Relaxed surfaces of MnAl6C4 (P-3m1)

Miller indices refer to the conventional cell with roughly a = 3.3 Å, c = 28.2 Å. A slab's termination, or an adsorbate's site, needn't be the most stable one. Unless it was free, the lattice is the bulk crystal's, which may come from another functional.

A (0001) slab (24 Al, 16 C and 4 Mn atoms), relaxed in r2SCAN with the first 28 atoms held:
44
Lattice="3.3358 0 0 0 5.761 0 0 0 41.3537" pbc="T T F"
Al 1.668 2.821 11.382
Al 0 5.702 11.382
C 1.668 2.819 13.297
C 0 5.7 13.297
Al 0 1.861 13.636
Al 1.668 4.742 13.636
Al 1.668 2.818 15.47
Al 0 5.699 15.47
C 0 1.86 15.797
C 1.668 4.741 15.797
Al 0 1.85 17.731
Al 1.668 4.731 17.731
Mn 1.668 0.931 19.687
Mn 0 3.811 19.687
Mn 0 1.702 21.667
Mn 1.668 4.583 21.667
Al 1.668 0.782 23.623
Al 0 3.663 23.623
C 1.668 0.772 25.556
C 0 3.653 25.556
Al 1.668 2.695 25.883
Al 0 5.575 25.883
Al 1.668 0.771 27.718
Al 0 3.652 27.718
C 1.668 2.694 28.056
C 0 5.574 28.056
Al 1.668 2.692 29.971
Al 0 5.572 29.971
Al 0 1.857 7.228
Al 1.668 4.737 7.228
C 1.668 0.899 7.452
C 0 3.779 7.452
Al 1.668 0.898 9.389
Al 0 3.778 9.389
C 0 1.86 10.391
C 1.668 4.74 10.391
C 1.668 0.773 30.963
C 0 3.653 30.963
Al 0 1.735 31.964
Al 1.668 4.615 31.964
C 0 1.734 33.902
C 1.668 4.614 33.902
Al 1.668 0.776 34.126
Al 0 3.656 34.126

A (10-10) slab (96 Al, 64 C and 16 Mn atoms), relaxed in r2SCAN with the first 76 atoms held:
176
Lattice="6.6571 0 0 3.2213 28.899 0 0 0 25.8022" pbc="T T F"
Mn 3.237 0.982 10.931
Mn 6.566 0.982 10.931
Al 3.266 11.276 10.97
Al 6.594 11.276 10.97
C 3.264 13.19 10.973
C 6.593 13.19 10.973
Al 3.264 15.354 10.978
Al 6.593 15.354 10.978
C 3.266 18.601 10.986
C 6.595 18.601 10.986
Al 3.268 21.85 10.994
Al 6.596 21.85 10.994
C 3.267 24.011 10.998
C 6.595 24.011 10.998
Al 3.258 25.945 10.997
Al 6.587 25.945 10.997
Al 1.605 2.936 11.918
Al 4.934 2.936 11.918
C 1.597 4.869 11.917
C 4.925 4.869 11.917
Al 1.596 7.031 11.921
Al 4.924 7.031 11.921
C 1.597 10.279 11.929
C 4.926 10.279 11.929
Al 1.6 13.527 11.938
Al 4.928 13.527 11.938
C 4.928 15.69 11.942
C 8.257 15.69 11.942
Al 4.927 17.605 11.945
Al 8.255 17.605 11.945
Mn 4.955 27.898 11.984
Mn 8.284 27.898 11.984
Al 3.261 5.194 12.881
Al 6.589 5.194 12.881
C 3.26 7.367 12.885
C 6.588 7.367 12.885
Al 3.258 9.282 12.889
Al 6.586 9.282 12.889
Al 3.263 19.592 12.914
Al 6.591 19.592 12.914
C 3.261 21.507 12.917
C 6.59 21.507 12.917
Al 3.26 23.68 12.921
Al 6.589 23.68 12.921
Mn 1.566 0.976 13.818
Mn 4.894 0.976 13.818
Al 1.594 11.269 13.857
Al 4.923 11.269 13.857
C 1.593 13.184 13.86
C 4.921 13.184 13.86
Al 4.921 15.348 13.865
Al 8.25 15.348 13.865
C 4.923 18.595 13.873
C 8.252 18.595 13.873
Al 4.925 21.843 13.881
Al 8.253 21.843 13.881
C 4.924 24.005 13.885
C 8.252 24.005 13.885
Al 4.915 25.938 13.884
Al 8.244 25.938 13.884
Al 3.262 2.929 14.805
Al 6.591 2.929 14.805
C 3.254 4.863 14.804
C 6.582 4.863 14.804
Al 3.253 7.025 14.808
Al 6.581 7.025 14.808
C 3.254 10.273 14.816
C 6.583 10.273 14.816
Al 3.257 13.52 14.824
Al 6.585 13.52 14.824
C 3.256 15.684 14.829
C 6.585 15.684 14.829
Al 3.255 17.599 14.832
Al 6.584 17.599 14.832
Mn 3.283 27.892 14.871
Mn 6.612 27.892 14.871
C 3.281 21.532 7.126
C 6.609 21.532 7.126
Al 3.284 23.489 7.246
Al 6.612 23.489 7.246
Al 3.277 19.656 7.372
Al 6.605 19.656 7.372
C 4.949 24.132 7.98
C 8.277 24.132 7.98
C 1.602 13.18 8.051
C 4.93 13.18 8.051
Al 4.945 21.691 8.096
Al 8.274 21.691 8.096
Al 4.93 15.119 8.157
Al 8.259 15.119 8.157
C 4.937 18.745 8.214
C 8.266 18.745 8.214
Al 1.602 11.313 8.299
Al 4.93 11.313 8.299
Al 4.993 26.06 8.425
Al 8.321 26.06 8.425
Al 3.282 3.064 8.687
Al 6.611 3.064 8.687
Mn 1.648 1.001 8.778
Mn 4.976 1.001 8.778
C 3.266 15.713 8.935
C 6.595 15.713 8.935
C 3.279 4.925 8.97
C 6.607 4.925 8.97
Al 3.266 13.382 9.03
Al 6.594 13.382 9.03
Al 3.268 17.646 9.002
Al 6.596 17.646 9.002
Al 3.275 6.838 9.147
Al 6.603 6.838 9.147
C 3.266 10.402 9.134
C 6.595 10.402 9.134
Mn 3.357 27.871 9.41
Mn 6.685 27.871 9.41
C 1.609 7.415 9.913
C 4.938 7.415 9.913
Al 1.612 5.027 9.957
Al 4.941 5.027 9.957
Al 1.603 9.326 9.953
Al 4.931 9.326 9.953
C 4.933 21.544 10.044
C 8.261 21.544 10.044
Al 4.932 23.664 9.998
Al 8.26 23.664 9.998
Al 4.933 19.609 10.084
Al 8.262 19.609 10.084
Al 1.588 9.265 15.719
Al 4.916 9.265 15.719
Al 1.589 5.21 15.804
Al 4.918 5.21 15.804
C 1.588 7.331 15.759
C 4.917 7.331 15.759
Al 4.918 19.549 15.849
Al 8.247 19.549 15.849
Al 4.908 23.847 15.845
Al 8.237 23.847 15.845
C 4.911 21.459 15.89
C 8.24 21.459 15.89
Mn 3.164 1.003 16.392
Mn 6.493 1.003 16.392
C 3.255 18.472 16.668
C 6.583 18.472 16.668
Al 3.246 22.036 16.655
Al 6.575 22.036 16.655
Al 3.253 11.228 16.801
Al 6.582 11.228 16.801
Al 3.255 15.493 16.772
Al 6.583 15.493 16.772
C 3.242 23.949 16.832
C 6.571 23.949 16.832
C 3.255 13.161 16.867
C 6.583 13.161 16.867
Mn 4.873 27.874 17.025
Mn 8.202 27.874 17.025
Al 3.239 25.81 17.115
Al 6.567 25.81 17.115
Al 1.528 2.814 17.377
Al 4.856 2.814 17.377
Al 4.919 17.561 17.504
Al 8.248 17.561 17.504
C 1.584 10.129 17.588
C 4.912 10.129 17.588
Al 1.59 13.755 17.646
Al 4.919 13.755 17.646
Al 1.576 7.183 17.706
Al 4.904 7.183 17.706
C 1.572 4.743 17.822
C 4.9 4.743 17.822
C 4.919 15.694 17.751
C 8.248 15.694 17.751
Al 3.244 9.218 18.43
Al 6.572 9.218 18.43
Al 3.237 5.385 18.557
Al 6.565 5.385 18.557
C 3.24 7.342 18.676
C 6.569 7.342 18.676

A (01-11) slab (48 Al, 32 C and 8 Mn atoms), relaxed in r2SCAN with the first 38 atoms held:
88
Lattice="3.3358 0 0 -1.6679 29.0547 0 0 0 27.6512" pbc="T T F"
Mn 0 28.557 11.447
Al 0 9.847 11.496
C 1.668 19.211 11.484
C 0 7.942 11.692
Al 1.668 15.981 11.822
Al 0 5.781 11.916
C 1.668 13.829 12.046
Al 1.668 11.925 12.242
Al 0 18.322 12.544
C 0 16.417 12.74
Al 1.668 24.465 12.87
Al 0 14.265 12.964
C 1.668 22.304 13.094
Mn 1.668 1.69 13.34
C 0 11.035 13.302
Al 1.668 20.399 13.29
Al 0 7.804 13.64
Al 0 26.814 13.599
C 0 24.89 13.789
C 0 5.654 13.862
Al 0 22.74 14.011
Al 0 3.73 14.052
C 0 19.509 14.349
Mn 1.668 28.855 14.312
Al 1.668 10.145 14.362
C 1.668 8.24 14.558
Al 0 16.279 14.688
Al 1.668 6.079 14.781
C 0 14.127 14.911
Al 0 12.223 15.108
Al 1.668 18.619 15.409
C 1.668 16.715 15.605
Al 0 24.763 15.735
Al 1.668 14.563 15.829
C 0 22.602 15.959
Mn 0 1.987 16.205
C 1.668 11.333 16.167
Al 0 20.697 16.155
Al 1.668 23.774 7.303
C 1.668 21.791 7.357
Al 1.668 19.933 7.778
C 0 24.524 7.935
Al 0 22.003 8.301
Al 0 26.496 8.309
C 0 19.096 8.703
Al 0 15.44 9.043
C 0 13.49 9.159
Mn 1.668 28.445 9.207
Al 0 11.652 9.61
Al 1.668 18.069 9.598
C 1.668 16.127 9.742
Al 0 24.168 9.958
Al 1.668 13.809 10.095
C 0 22.055 10.246
C 1.668 10.82 10.533
Al 0 20.139 10.485
Al 1.668 7.364 10.885
C 1.668 24.568 10.907
Al 1.668 26.498 10.9
Al 1.668 3.557 11.048
C 1.668 5.451 10.96
Al 1.668 22.486 11.152
Mn 0 1.478 11.339
Mn 1.668 0.011 16.312
Al 1.668 8.058 16.499
Al 1.668 26.987 16.604
C 1.668 5.977 16.745
C 1.668 25.093 16.691
Al 1.668 4.047 16.753
Al 1.668 23.18 16.766
C 1.668 19.724 17.119
Al 0 10.405 17.166
C 0 8.489 17.405
Al 1.668 16.736 17.556
Al 0 6.376 17.694
C 1.668 14.417 17.909
Al 0 18.892 18.041
Al 1.668 12.475 18.054
Mn 1.668 2.099 18.444
C 0 17.054 18.492
Al 0 15.104 18.608
C 0 11.448 18.948
Al 0 4.047 19.342
Al 0 8.542 19.35
C 0 6.02 19.716
Al 1.668 10.611 19.873
Al 1.668 6.77 20.348
C 1.668 8.753 20.294
